Relaxed crystal structures

NbB3 (R-3m), relaxed in r2SCAN:
{"group": "R-3m", "cell": {"a": 5.255, "c": 9.958}, "sites": [["Nb", "6c", 0, 0, 0.1629], ["B", "18f", 0.3355, 0, 0]]}

NbB3 (C2/m), relaxed in r2SCAN:
{"group": "C2/m", "cell": {"a": 3.092, "b": 5.326, "c": 8.421, "beta": 93.81}, "sites": [["Nb", "4i", 0.0344, 0, 0.1965], ["B", "4g", 0, 0.3339, 0], ["B", "8j", 0.0895, 0.328, 0.4]]}

NbNi3 (Pmmn), relaxed in r2SCAN:
{"group": "Pmmn", "origin": 2, "cell": {"a": 5.065, "b": 4.214, "c": 4.512}, "sites": [["Nb", "2a", 0.25, 0.25, 0.6507], ["Ni", "2b", 0.25, 0.75, 0.3163], ["Ni", "4f", 0.001, 0.25, 0.1584]]}

NbTc3 (Fm-3m), relaxed in r2SCAN:
{"group": "Fm-3m", "cell": {"a": 6.238}, "sites": [["Nb", "4a", 0, 0, 0], ["Tc", "4b", 0.5, 0.5, 0.5], ["Tc", "8c", 0.25, 0.25, 0.25]]}

Tc (Im-3m), relaxed in r2SCAN:
{"group": "Im-3m", "cell": {"a": 3.065}, "sites": [["Tc", "2a", 0, 0, 0]]}
